Relaxed point defects in Ag2InGaTe2Se2 (C2)

Each is one defect in a periodic cell, named by the atoms that it adds and removes. Nearby atoms may have rearranged, and its site needn't be the most stable one. Unless it was free, the lattice is the bulk crystal's, which may come from another functional.

One interstitial H atom (Ag12Ga6HIn6Se12Te12, charge +1), loosely relaxed in r2SCAN+rVV10:
49
Lattice="8.9067 5.9254 4.4916 8.9067 -5.9254 4.4916 8.6755 0 -8.7232" pbc="T T T"
Te 13.194 1.608 -6.441
Se 10.862 -1.476 -4.482
In 8.702 -0.001 -4.366
Se 15.315 4.423 -4.353
Ag 13.096 -0.141 -4.33
Se 15.396 -1.447 -4.165
Ga 15.396 -2.905 -2.257
Ag 10.942 -2.76 -2.156
Te 13.123 1.586 -2.162
Te 17.559 -4.327 -2.135
Ag 19.824 -2.777 -2.062
Te 8.885 1.613 -2.101
Ga 11.007 3.125 -2.098
Te 13.235 -4.3 -2.044
Te 17.674 1.618 -2.005
Ag 15.377 3.147 -2.015
Ga 19.814 3.106 -2.025
Se 15.413 -1.322 -0.27
Se 6.567 -1.485 -0.122
Ag 8.795 -0.122 0.041
In 4.413 0.004 0.015
Se 10.99 4.434 -0.05
Ag 17.818 -0.076 0.144
In 13.059 0.077 0.139
Ag 13.236 5.78 0.051
Se 11.033 -1.53 0.248
In 22.07 -0.001 0.182
Se 19.953 -1.534 0.329
Se 15.474 4.432 0.317
H 15.235 -2.373 0.826
Te 13.183 -4.321 2.218
Ag 6.67 -2.755 2.217
Te 8.796 1.623 2.193
Ga 11.039 -2.814 2.315
Te 17.598 1.587 2.312
Ga 6.65 3.099 2.333
Ga 15.469 3.098 2.34
Ag 11.065 3.169 2.319
Te 8.934 -4.323 2.359
Te 13.338 1.603 2.416
Ag 15.457 -3.033 2.896
Se 11.034 -1.483 4.343
In 8.896 0.026 4.443
Ag 8.883 5.753 4.454
Ag 13.229 -0.112 4.553
In 17.753 0.012 4.578
Se 11.165 4.447 4.67
Se 15.545 -1.379 4.874
Te 13.293 1.634 6.678

One interstitial H atom (Ag12Ga6HIn6Se12Te12, charge -1), loosely relaxed in r2SCAN+rVV10:
49
Lattice="8.9067 5.9254 4.4916 8.9067 -5.9254 4.4916 8.6755 0 -8.7232" pbc="T T T"
Ag 8.828 -0.037 -8.552
Se 15.449 4.482 -4.466
Se 11.024 -1.463 -4.447
In 8.854 0.044 -4.419
Ag 13.299 -0.04 -4.348
Se 15.513 -1.516 -4.188
Ag 10.987 -2.865 -2.161
Ag 19.578 -2.98 -2.087
Te 13.207 1.683 -2.132
Ga 11.022 3.1 -2.089
Ag 15.47 3.243 -2.091
Te 13.207 -4.507 -1.986
Te 17.202 -4.248 -2.026
Ga 14.689 -2.325 -2.012
H 13.371 -1.375 -2.011
Te 8.943 1.54 -2.048
Te 17.731 1.619 -1.962
Ga 19.886 3.095 -1.969
Se 6.603 -1.5 -0.107
In 4.449 -0.007 0.046
Se 11.004 4.42 -0.037
Se 15.529 -1.465 0.141
Ag 8.899 -0.212 0.077
In 13.33 -0.048 0.055
Ag 17.8 -0.145 0.153
In 22.114 -0.081 0.196
Ag 13.324 5.662 0.176
Se 19.974 -1.598 0.303
Se 11.159 -1.548 0.265
Se 15.621 4.41 0.342
Ag 6.71 -2.84 2.189
Te 8.78 1.554 2.219
Te 13.26 -4.353 2.263
Ga 11.12 -2.83 2.314
Te 13.32 1.62 2.334
Te 17.601 1.572 2.336
Te 4.474 1.682 2.252
Ga 6.664 3.096 2.269
Ag 11.02 3.139 2.325
Ga 15.468 3.073 2.345
Te 9.009 -4.359 2.391
Ag 15.559 -2.838 2.431
Se 11.128 -1.514 4.372
Ag 13.348 -0.116 4.454
In 8.965 -0.019 4.505
In 17.773 -0.007 4.595
Se 15.611 -1.485 4.735
Se 11.223 4.397 4.698
Te 13.325 1.558 6.678

One interstitial Al atom (Ag12AlGa6In6Se12Te12, charge +3), relaxed in r2SCAN+rVV10:
49
Lattice="8.9067 5.9254 4.4916 8.9067 -5.9254 4.4916 8.6755 0 -8.7232" pbc="T T T"
Se 10.929 -1.358 -4.701
In 8.744 0.059 -4.403
Se 15.326 4.503 -4.4
Ag 13.163 -0.068 -4.306
Se 15.273 -1.594 -4.053
In 17.272 -0.005 -4.014
Ag 11.074 -2.98 -2.733
Te 17.592 -4.315 -2.21
Te 13.175 1.697 -2.213
Te 8.906 1.55 -2.062
Ga 19.824 3.102 -2.144
Ga 15.417 -2.91 -2.025
Te 21.921 1.56 -2.041
Ga 10.983 3.095 -1.982
Ag 15.43 3.241 -2.022
Te 13.249 -4.331 -1.885
Te 17.669 1.666 -1.885
Ag 19.815 -2.973 -1.461
In 13.523 -0.011 -0.123
Se 15.539 -1.583 0.009
Se 6.481 -1.515 -0.009
Ag 8.677 -0.153 0.032
In 4.349 0.019 -0.021
Se 10.937 4.332 0.108
Ag 17.654 -0.09 0.213
Ag 13.102 5.728 0.207
In 22.064 0.057 0.283
Se 15.471 4.532 0.328
Se 11.16 -1.273 0.45
Se 19.903 -1.396 0.565
Te 13.277 -4.273 2.248
Ga 6.513 3.319 2.245
Ga 11.085 -2.937 2.323
Ag 6.582 -2.827 2.315
Te 8.636 1.48 2.312
Te 13.529 1.519 2.259
Te 4.557 1.632 2.253
Te 17.654 1.668 2.348
Ag 11.069 2.842 2.313
Te 8.906 -4.275 2.377
Ag 15.578 -2.803 2.382
Al 11.1 0.225 2.353
Ga 15.657 3.318 2.381
Se 10.99 -1.291 4.236
Ag 8.962 5.731 4.406
Ag 13.431 -0.081 4.515
Se 11.174 4.353 4.51
In 17.797 0.048 4.61
Se 15.645 -1.453 4.667

One interstitial Al atom (Ag12AlGa6In6Se12Te12, charge -1), loosely relaxed in r2SCAN+rVV10:
49
Lattice="8.9067 5.9254 4.4916 8.9067 -5.9254 4.4916 8.6755 0 -8.7232" pbc="T T T"
Te 13.076 1.472 -6.398
Ag 4.836 0.075 -4.502
Se 15.309 4.337 -4.451
Ag 13.106 -0.362 -4.379
In 8.872 0.027 -4.431
Se 10.857 -1.675 -4.208
Se 15.455 -1.434 -4.087
Ga 11.282 3.016 -2.604
Te 17.483 -4.496 -2.29
Ag 19.706 -2.895 -2.292
Te 13.26 -4.21 -2.161
Te 8.992 1.729 -2.214
Ag 15.298 2.9 -2.246
Ga 15.473 -2.797 -2.084
Ag 10.625 -3.072 -1.852
Te 13.14 1.246 -1.909
Te 17.71 1.568 -1.919
Ga 19.805 3.099 -1.889
Se 11.48 4.528 -0.734
Se 6.897 -1.132 -0.212
Se 15.66 -1.487 -0.131
Ag 9.413 0.021 -0.129
Al 13.287 3.163 -0.094
Se 20.015 -1.477 -0.049
In 4.51 -0.074 -0.004
In 22.158 0.036 0.089
Se 11.379 -1.563 0.254
Se 15.669 4.205 0.325
Ag 17.826 -0.009 0.38
In 13.684 -0.672 1.625
Ag 6.416 -2.283 2.096
Ag 15.448 -2.892 2.241
Ga 10.897 -2.805 2.231
Te 8.712 1.513 2.167
Ga 6.501 2.966 2.218
Te 13.067 -4.401 2.256
Te 8.639 -3.927 2.314
Te 13.019 2.459 2.385
Ga 15.583 3.055 2.598
Ag 10.297 3.683 2.712
Te 17.387 1.192 2.783
Se 11.118 -1.417 4.271
Ag 13.322 0.008 4.396
In 8.943 0.008 4.483
Se 15.454 -1.618 4.753
Se 11.128 4.659 5.01
In 17.928 -0.573 5.439
Te 13.344 1.727 6.567
Ag 17.699 -0.12 8.57

One interstitial Al atom (Ag12AlGa6In6Se12Te12, atomic moments summing to 0.6 μB), loosely relaxed in r2SCAN+rVV10:
49
Lattice="8.9067 5.9254 4.4916 8.9067 -5.9254 4.4916 8.6755 0 -8.7232" pbc="T T T"
Te 13.185 1.533 -6.354
Ag 13.111 -0.386 -4.382
Se 15.475 4.505 -4.449
Se 10.837 -1.616 -4.259
In 8.691 -0.102 -4.322
In 17.601 0.051 -4.143
Se 15.485 -1.484 -3.957
Ga 11.202 2.925 -2.444
Te 13.346 1.461 -2.319
Ag 19.826 -2.818 -2.179
Te 8.953 1.591 -2.152
Ag 15.445 3.245 -2.085
Te 17.566 -4.366 -2.049
Ga 15.414 -2.881 -1.979
Te 13.291 -4.389 -1.945
Ag 10.941 -2.924 -1.92
Te 17.685 1.621 -1.863
Te 22.02 1.658 -1.948
Ga 19.834 3.081 -1.855
Se 11.05 4.201 -0.449
Se 6.623 -1.403 -0.174
Se 15.428 -1.511 0.041
Ag 8.906 -0.049 0.033
Se 19.996 -1.516 0.14
In 4.419 -0.038 0.095
In 13.317 0.06 0.07
Ag 17.695 -0.162 0.25
In 22.155 -0.036 0.241
Se 11.158 -1.413 0.27
Se 15.394 4.44 0.331
Ag 13.01 5.755 0.255
Ag 11.051 3.195 2.119
Te 13.124 -4.26 2.345
Ag 15.584 -2.787 2.338
Ag 6.376 -2.348 2.284
Te 8.8 1.586 2.262
Ga 6.637 3.053 2.308
Ga 15.501 3.059 2.333
Te 8.782 -3.831 2.366
Ga 11.032 -2.57 2.385
Te 17.577 1.484 2.45
Te 13.324 1.646 2.37
Ag 9.023 -5.793 4.324
Se 11.186 -1.285 4.417
Ag 13.453 0.044 4.577
Se 15.469 -1.617 4.732
In 17.72 -0.207 4.709
Se 11.156 4.396 4.788
Al 19.597 -0.13 6.685

One interstitial Al atom (Ag12AlGa6In6Se12Te12, charge +2, atomic moments summing to 0.6 μB), relaxed in r2SCAN+rVV10:
49
Lattice="8.9067 5.9254 4.4916 8.9067 -5.9254 4.4916 8.6755 0 -8.7232" pbc="T T T"
Te 13.159 1.663 -6.362
Se 15.31 4.595 -4.62
Se 10.976 -1.49 -4.384
In 8.816 -0.025 -4.341
Ag 13.188 -0.061 -4.228
Se 15.352 -1.54 -4.021
Ag 15.401 2.846 -2.777
Te 17.563 -4.38 -2.102
Te 8.852 1.56 -2.069
Te 17.808 1.659 -2.131
Ga 10.888 3.174 -2.139
Ga 15.417 -2.914 -2.016
Ag 11.125 -2.766 -2.031
Te 13.078 1.655 -2.041
Ga 19.962 3.241 -1.986
Te 13.306 -4.427 -1.919
Ag 19.762 -2.74 -1.94
Al 15.674 1.926 -0.292
Se 15.464 -1.515 -0.003
Se 10.929 4.388 -0.043
Se 6.613 -1.372 0.1
Ag 8.912 -0.071 0.12
In 4.417 0.088 0.086
In 13.285 -0.043 0.242
In 21.987 0.044 0.227
Ag 17.569 0.118 0.196
Ag 13.218 5.61 0.162
Se 11.121 -1.481 0.308
Se 19.782 -1.381 0.357
Se 15.542 4.299 0.479
Te 13.242 -4.384 2.231
Ga 6.624 3.103 2.176
Te 8.929 -4.313 2.324
Ga 11.097 -2.891 2.299
Ag 6.636 -2.781 2.348
Ag 15.485 -2.805 2.318
Te 8.81 1.658 2.259
Ag 11.107 3.174 2.341
Te 17.674 1.702 2.443
Te 13.36 1.612 2.51
Ga 15.483 3.134 2.677
In 8.839 -0.155 4.343
Se 11.028 -1.57 4.364
Ag 8.962 5.805 4.44
Se 15.528 -1.512 4.639
Ag 13.229 -0.207 4.569
In 17.693 -0.06 4.608
Se 11.206 4.481 4.682
Te 13.285 1.595 6.665

One interstitial P atom (Ag12Ga6In6PSe12Te12, charge -3), loosely relaxed in r2SCAN+rVV10:
49
Lattice="8.9067 5.9254 4.4916 8.9067 -5.9254 4.4916 8.6755 0 -8.7232" pbc="T T T"
Te 13.057 2.453 -5.855
Ag 13.46 -0.485 -5.283
Se 15.819 4.926 -4.657
Se 11.037 -1.522 -4.54
In 17.479 -0.039 -4.218
In 8.991 0.071 -4.24
Se 15.497 -1.72 -3.995
Te 13.373 0.849 -2.467
Ag 15.686 3.657 -2.328
Te 13.308 -4.597 -2.198
Ag 11.117 -2.891 -2.216
Te 17.696 -4.27 -2.021
Ag 19.515 -2.185 -2.012
Te 17.495 1.637 -1.995
Ga 19.803 2.903 -2.029
Ga 10.828 3.543 -2.032
Ga 15.367 -3.055 -1.946
Te 9.082 1.579 -1.895
Te 21.817 1.331 -1.671
P 13.093 3.182 -1.679
Se 6.675 -1.433 -0.313
Ag 0.637 0.197 -0.104
Ag 9.051 -0.392 0.059
In 13.462 -0.167 0.093
Ag 17 -0.013 0.117
Se 10.729 4.741 0.148
Se 15.621 4.717 0.229
Ag 13.131 -5.813 0.26
Se 15.353 -1.969 0.267
Se 11.301 -1.674 0.278
Se 19.475 -1.016 0.489
In 22.148 -1.25 0.567
In 4.48 -0.227 0.768
Ag 6.132 -2.732 1.979
Te 13.348 1.762 2.128
Ga 15.536 3.251 2.148
Te 8.578 1.452 2.158
Te 17.587 1.661 2.249
Ag 10.817 3.068 2.196
Ga 6.73 3.346 2.299
Te 8.764 -3.932 2.402
Ga 11.13 -2.811 2.419
Ag 15.448 -3.232 2.711
Te 13.055 -4.572 2.765
Se 11.159 -1.179 4.262
Ag 13.461 0.408 4.51
Se 11.216 4.16 4.625
Se 15.503 -1.371 4.663
In 17.522 0.292 4.686

One interstitial P atom (Ag12Ga6In6PSe12Te12, charge -1), loosely relaxed in r2SCAN+rVV10:
49
Lattice="8.9067 5.9254 4.4916 8.9067 -5.9254 4.4916 8.6755 0 -8.7232" pbc="T T T"
Te 13.153 1.713 -6.445
Se 10.841 -1.317 -4.571
Se 15.361 -1.423 -4.469
Ag 13.13 -0.012 -4.285
In 8.644 0.177 -4.322
Se 15.405 4.465 -4.342
In 17.498 0.055 -4.247
Ag 17.631 5.842 -4.159
Ag 11.053 -2.585 -2.262
Ga 15.287 -2.594 -2.325
Ga 10.955 3.126 -2.193
Te 13.252 -4.214 -2.091
Te 17.421 -4.209 -2.136
Te 13.11 1.685 -2.12
Ag 19.72 -2.716 -2.019
Te 17.75 1.645 -1.969
Ag 15.427 3.15 -2.032
Ga 19.847 3.172 -2.049
Te 9.027 1.365 -1.827
P 15.449 -0.891 -0.761
Se 6.43 -1.433 -0.232
Se 10.952 4.529 -0.167
In 13.21 -0.127 0.044
In 4.326 0.095 0.026
In 22.155 0.023 0.194
Se 15.434 4.524 0.249
Se 10.999 -1.525 0.276
Se 19.996 -1.411 0.295
Ag 17.824 0.13 0.324
Ag 8.674 -0.327 0.404
Se 16.505 -2.134 0.797
Ag 6.811 -2.769 1.992
Te 13.237 -4.242 2.249
Te 8.809 1.707 2.24
Ga 15.38 3.142 2.231
Ag 11.109 3.243 2.156
Ga 11.064 -2.803 2.312
Te 13.311 1.585 2.279
Ga 6.648 3.166 2.341
Te 8.994 -4.368 2.363
Te 17.63 1.843 2.398
Ag 15.557 -3.027 3.038
Se 10.99 -1.443 4.338
Ag 13.136 0.014 4.525
In 17.696 0.055 4.517
Ag 22.092 -0.016 4.555
Se 11.165 4.438 4.594
Se 15.48 -1.288 4.921
Te 13.344 1.696 6.686

One interstitial P atom (Ag12Ga6In6PSe12Te12, charge +1), loosely relaxed in r2SCAN+rVV10:
49
Lattice="8.9067 5.9254 4.4916 8.9067 -5.9254 4.4916 8.6755 0 -8.7232" pbc="T T T"
Ag 13.233 -0.379 -4.545
Se 15.335 4.371 -4.375
Se 10.931 -1.576 -4.33
In 8.863 0.037 -4.301
In 17.614 -0.013 -4.214
Se 15.507 -1.555 -4.044
Ga 11.176 3.141 -2.601
Te 13.224 1.378 -2.382
Ag 19.826 -2.859 -2.252
Te 13.269 -4.354 -2.072
Te 17.571 -4.393 -2.119
Te 9.03 1.758 -2.102
Ag 10.937 -2.859 -1.988
Ga 15.452 -2.891 -2.018
Te 17.676 1.664 -2
Ag 15.302 3.139 -1.931
Ga 19.841 3.091 -1.915
P 12.249 3.832 -0.654
Se 6.666 -1.441 -0.189
Ag 8.916 -0.075 -0.056
Se 15.41 -1.534 -0.008
Se 19.954 -1.403 -0.031
In 4.465 -0.037 -0.027
In 13.284 0.004 0.036
Ag 17.617 -0.145 0.058
In 22.154 0.016 0.09
Ag 13.199 -5.919 0.175
Se 11.119 -1.469 0.237
Se 15.577 4.534 0.326
Se 10.827 4.707 0.829
Ag 6.653 -2.593 2.208
Te 8.766 1.525 2.202
Te 13.287 -4.216 2.294
Ga 11.075 -2.781 2.265
Te 4.533 1.549 2.253
Te 17.618 1.502 2.289
Te 13.393 1.602 2.324
Ga 6.65 3.055 2.307
Ga 15.522 3.105 2.294
Te 8.896 -4.199 2.414
Ag 15.607 -2.731 2.363
Ag 11.017 2.921 2.814
Se 11.135 -1.425 4.278
Ag 8.859 5.749 4.403
Ag 13.357 -0.062 4.497
In 17.489 0.124 4.667
Se 15.512 -1.54 4.763
Se 11.174 4.52 4.856
Te 13.357 1.693 6.626

One interstitial P atom (Ag12Ga6In6PSe12Te12, charge -2, atomic moments summing to 0.6 μB), loosely relaxed in r2SCAN+rVV10:
49
Lattice="8.9067 5.9254 4.4916 8.9067 -5.9254 4.4916 8.6755 0 -8.7232" pbc="T T T"
Te 13.131 1.742 -6.403
Se 10.961 -1.279 -4.56
Se 15.385 -1.446 -4.529
In 8.731 0.151 -4.321
Se 15.424 4.439 -4.306
Ag 13.297 0.152 -4.143
Ag 17.676 5.818 -4.113
Ga 15.28 -2.552 -2.343
Ag 11.017 -2.558 -2.229
Ga 11.037 3.038 -2.197
Te 13.249 -4.188 -2.14
Te 17.412 -4.194 -2.12
Ag 19.691 -2.676 -2.063
Ag 15.095 3 -2.093
Te 17.612 1.696 -1.992
Ga 19.778 3.148 -1.991
Te 8.854 1.538 -1.912
Te 12.945 1.405 -1.774
P 15.351 -0.805 -0.837
Se 6.6 -1.332 -0.153
Se 11.008 4.585 -0.224
Ag 13.349 5.891 -0.021
In 4.409 0.06 0.109
Ag 8.92 -0.153 0.239
In 22.194 0.02 0.174
Se 15.551 4.477 0.214
Se 11.069 -1.565 0.317
Se 20.077 -1.451 0.297
Ag 18.007 0.225 0.273
Se 16.652 -2.011 0.624
In 13.606 -0.837 1.042
Ag 6.551 -2.891 1.963
Te 8.804 1.732 2.24
Te 13.258 1.879 2.163
Ag 10.969 3.436 2.163
Te 13.08 -4.383 2.271
Ga 10.889 -2.882 2.288
Ga 6.634 3.177 2.348
Ga 15.399 3.252 2.307
Te 8.827 -4.423 2.379
Te 17.606 1.851 2.406
Ag 15.235 -2.732 2.691
Ag 13.234 -0.004 4.147
Se 11.013 -1.443 4.285
In 8.843 0.047 4.461
In 17.73 0.039 4.495
Se 11.21 4.438 4.666
Se 15.514 -1.319 4.885
Te 13.173 1.526 6.572

One interstitial P atom (Ag12Ga6In6PSe12Te12, atomic moments summing to 0.6 μB), loosely relaxed in r2SCAN+rVV10:
49
Lattice="8.9067 5.9254 4.4916 8.9067 -5.9254 4.4916 8.6755 0 -8.7232" pbc="T T T"
Te 13.177 1.704 -6.431
Se 10.838 -1.366 -4.531
Se 15.393 -1.392 -4.432
Ag 13.106 -0.064 -4.323
In 8.666 0.148 -4.326
Se 15.347 4.51 -4.316
Ag 17.603 5.84 -4.209
Ga 15.394 -2.649 -2.367
Ag 10.986 -2.662 -2.217
Te 13.078 1.676 -2.178
Ga 10.933 3.16 -2.179
Te 13.287 -4.161 -2.076
Te 17.51 -4.218 -2.139
Te 17.697 1.735 -2.085
Ag 19.786 -2.685 -2
Ag 15.341 3.195 -2.014
Ga 19.863 3.188 -2.039
Te 9.029 1.364 -1.838
P 15.344 -1.032 -0.666
Se 6.502 -1.431 -0.207
Se 10.977 4.541 -0.157
Ag 17.588 0.043 0.012
In 4.376 0.081 0.038
In 13.154 0.046 0.082
In 22.094 0.071 0.211
Se 11.066 -1.529 0.27
Se 19.907 -1.35 0.312
Se 15.454 4.518 0.273
Ag 8.754 -0.31 0.417
Se 16.442 -2.156 0.889
Ag 6.772 -2.768 2.03
Te 13.236 -4.282 2.244
Te 8.83 1.76 2.217
Ag 11.131 3.295 2.189
Te 8.991 -4.339 2.334
Ga 11.087 -2.804 2.315
Te 17.624 1.705 2.27
Ga 15.447 3.141 2.261
Te 13.329 1.635 2.352
Ga 6.646 3.186 2.382
Ag 15.526 -3.12 3.132
Se 11.02 -1.454 4.341
In 8.884 0.065 4.403
Ag 13.182 -0.032 4.535
Ag 22.131 -0.02 4.516
In 17.713 0.064 4.506
Se 11.174 4.474 4.627
Se 15.507 -1.297 4.939
Te 13.324 1.686 6.677

One interstitial Mg atom (Ag12Ga6In6MgSe12Te12), relaxed in r2SCAN+rVV10:
49
Lattice="8.9067 5.9254 4.4916 8.9067 -5.9254 4.4916 8.6755 0 -8.7232" pbc="T T T"
Te 13.185 1.699 -6.377
Se 11.091 -1.375 -4.443
Se 15.323 4.416 -4.429
In 8.856 0.002 -4.336
Se 15.446 -1.468 -4.237
Ag 17.629 5.671 -4.156
Ag 13.373 0.167 -4.104
Ag 14.924 2.435 -2.809
Ag 11.026 -2.775 -2.175
Te 17.602 -4.339 -2.12
Ga 15.537 -2.709 -2.15
Ag 19.79 -2.686 -2.056
Te 8.826 1.695 -2.119
Ga 11.047 3.113 -2.116
Te 13.389 -4.222 -2.026
Te 17.59 1.734 -2.042
Ga 19.817 3.188 -1.943
Te 12.812 1.238 -1.65
Se 15.577 -1.316 -0.175
Se 11.072 4.633 -0.213
Mg 15.198 1.475 -0.003
Ag 13.542 5.754 -0.015
Se 6.773 -1.162 0.121
In 4.428 0.036 0.132
Ag 9.152 0.093 0.077
Ag 17.848 0.025 0.15
In 22.12 0.051 0.234
Se 10.992 -1.685 0.292
Se 19.991 -1.465 0.344
Se 15.68 4.304 0.374
In 13.331 -1.041 1.633
Ag 11.051 3.44 2.136
Te 13.029 -4.508 2.244
Ag 15.345 -2.918 2.171
Ag 6.519 -2.804 2.165
Ga 6.659 3.163 2.196
Ga 10.803 -3 2.28
Te 8.873 1.762 2.252
Te 13.435 2.046 2.294
Te 8.715 -4.496 2.4
Te 17.573 1.699 2.379
Ga 15.561 3.423 2.657
Se 11.027 -1.506 4.28
Ag 13.25 0.044 4.302
In 8.913 0.02 4.416
In 17.698 -0.051 4.535
Se 15.532 -1.505 4.636
Se 11.233 4.403 4.706
Te 13.179 1.545 6.63

One interstitial Mg atom (Ag12Ga6In6MgSe12Te12, charge +1, atomic moments summing to 0.7 μB), relaxed in r2SCAN+rVV10:
49
Lattice="8.9067 5.9254 4.4916 8.9067 -5.9254 4.4916 8.6755 0 -8.7232" pbc="T T T"
Te 13.177 1.709 -6.379
Se 11.089 -1.35 -4.49
Se 15.337 4.445 -4.466
In 8.837 -0.009 -4.324
Se 15.451 -1.488 -4.179
Ag 13.397 0.157 -4.131
Ag 17.65 5.698 -4.132
Ag 14.912 2.456 -2.87
Ag 11.064 -2.735 -2.223
Te 17.565 -4.321 -2.084
Ga 15.473 -2.738 -2.1
Te 8.802 1.69 -2.115
Te 17.58 1.752 -2.066
Ga 11.024 3.113 -2.108
Te 13.355 -4.261 -2.007
Ag 19.766 -2.698 -2.009
Ga 19.829 3.188 -1.973
Te 12.807 1.249 -1.692
Se 11.085 4.581 -0.155
Se 15.553 -1.25 -0.133
Mg 15.215 1.556 -0.106
Ag 13.513 5.736 0.028
Se 6.739 -1.222 0.12
In 4.435 0.061 0.13
Ag 9.113 0.05 0.058
In 22.112 0.047 0.211
Ag 17.864 0.105 0.162
Se 11.031 -1.675 0.323
Se 19.965 -1.448 0.363
Se 15.654 4.283 0.41
In 13.312 -0.988 1.501
Te 13.078 -4.433 2.248
Ag 6.499 -2.813 2.208
Ag 15.363 -2.799 2.195
Te 8.847 1.718 2.235
Ga 6.652 3.157 2.182
Ag 11.046 3.359 2.177
Ga 10.819 -3.001 2.329
Te 13.444 1.93 2.253
Te 8.724 -4.473 2.423
Te 17.646 1.706 2.417
Ga 15.595 3.338 2.67
Se 11.045 -1.518 4.312
Ag 13.262 -0.041 4.253
In 8.914 0.007 4.42
Se 15.562 -1.48 4.625
In 17.747 -0.041 4.573
Se 11.245 4.415 4.669
Te 13.168 1.522 6.592

One interstitial Mg atom (Ag32Ga16In16MgSe32Te32, charge +2), relaxed in r2SCAN+rVV10:
129
Lattice="-8.6755 -11.8508 8.7232 8.6755 -11.8508 -8.7232 8.9837 -11.8508 8.8966" pbc="T T T"
Ag 6.501 -14.566 -6.535
Ag 4.331 -11.987 -4.342
In 8.733 -11.843 -4.316
Se 6.584 -13.335 -4.168
Te 8.726 -16.178 -2.198
Ag 2.2 -14.563 -2.207
Te 4.322 -10.202 -2.232
Ga 10.981 -20.631 -2.109
Ag 6.562 -20.504 -2.128
Te 4.436 -16.173 -2.109
Ga 6.583 -14.697 -2.149
Ga 2.112 -8.821 -2.09
Se 2.18 -19.292 -0.209
Se 10.981 -19.253 -0.095
Se 6.593 -13.354 -0.112
Se 2.139 -7.407 -0.125
Ag 4.427 -17.91 0.012
Ag 0.049 -12.013 0.044
Ag 8.844 -11.973 0.046
In 4.477 -11.823 0.029
Ag 4.411 -6.075 0.047
In -0.024 -5.922 0.028
In 4.327 -23.654 0.075
Ag 13.222 -17.859 0.124
In 8.819 -17.771 0.064
Ag -0.003 -0.121 0.052
In 13.266 -23.666 0.16
Se 6.668 -19.267 0.231
Se 2.307 -13.327 0.176
Te 0.206 -16.214 2.148
Te -0.04 -10.262 2.146
Ga 2.227 -26.555 2.227
Te 8.783 -22.101 2.223
Te -0.031 -22.043 2.162
Ag 2.238 -20.477 2.18
Ag 11.062 -20.549 2.217
Te 4.4 -16.187 2.166
Ga 2.339 -14.608 2.22
Ag 2.225 -8.67 2.228
Ga 11.079 -26.552 2.308
Ag 6.62 -26.487 2.321
Te 4.49 -22.071 2.336
Ga 6.646 -20.607 2.258
Te 8.939 -16.184 2.349
Ag 6.67 -14.59 2.255
Te 4.501 -10.252 2.315
Te 0.077 -4.319 2.283
Te 13.361 -22.047 2.442
Se 2.216 -25.174 4.234
Se -2.204 -19.025 4.166
Mg -1.97 -16.182 4.157
Se -2.187 -7.425 4.22
Se 11.062 -25.185 4.327
Se 6.634 -19.284 4.308
Se 2.248 -13.362 4.282
Ag -4.269 -12.097 4.358
In 0.099 -11.874 4.385
Ag 0.074 -6.076 4.398
In 4.479 -5.961 4.447
Ag 4.473 -23.837 4.458
In 8.907 -23.702 4.486
In 4.518 -17.756 4.457
Ag 8.82 -17.846 4.533
Ag 0.331 -17.742 4.487
Ag 4.522 -11.985 4.451
In 8.877 -11.848 4.503
Se 6.738 -25.178 4.607
Se 2.378 -19.283 4.588
In 13.031 -17.929 4.597
Se -2.029 -13.525 4.584
Se 6.75 -13.372 4.639
Se 2.32 -7.439 4.589
Se 10.971 -19.405 4.699
Ag -2.107 -20.403 6.493
Ag -6.486 -14.587 6.545
Te -4.343 -10.298 6.471
Ag 6.744 -32.399 6.615
Te 8.905 -27.989 6.605
Ga 6.724 -26.557 6.595
Ag 2.301 -26.432 6.583
Te 4.448 -22.091 6.586
Ga 2.3 -20.617 6.639
Te -4.207 -16.19 6.61
Te 4.459 -10.255 6.591
Te 4.573 -28.016 6.689
Te 0.127 -22.055 6.654
Ag 6.715 -20.504 6.689
Te 4.608 -16.185 6.735
Te 8.89 -16.15 6.674
Te 0.045 -16.111 6.672
Ga 6.738 -14.674 6.697
Ag 2.38 -14.571 6.663
Te 0.145 -10.27 6.655
Te 8.955 -22.141 6.789
Ga -2.098 -14.583 6.799
Se 6.717 -25.122 8.567
Se 2.334 -19.28 8.669
Se 6.728 -13.323 8.722
In 8.979 -29.726 8.751
Se -2.136 -13.252 8.751
Ag 0.211 -11.98 8.804
In 4.526 -23.675 8.859
In 0.152 -17.864 8.874
Ag 4.591 -17.909 8.876
Se -6.443 -13.361 8.914
Se 6.787 -31.109 8.993
Se 2.41 -25.214 8.976
Se -2.019 -19.303 8.954
Se 2.443 -13.331 9.019
Se 6.825 -19.287 9.059
Ag 6.831 -26.741 10.539
Te 0.13 -22.12 10.944
Te -4.311 -16.199 10.909
Ga 6.822 -32.394 11.048
Ga 2.348 -26.476 11.041
Ga -2.016 -20.64 11.004
Ag 2.412 -20.558 11.033
Te 4.555 -16.168 10.997
Te 4.484 -28.066 11.082
Ga 6.796 -20.616 11.093
Te 0.244 -16.164 11.06
Te 4.678 -22.143 11.161
Se -2.012 -19.257 13.008
Se 2.379 -25.181 13.077
Ag 0.25 -17.896 13.201
In 4.645 -17.781 13.25
Se 2.489 -19.275 13.379
Ga 2.492 -20.655 15.374
Te 0.336 -22.116 15.499
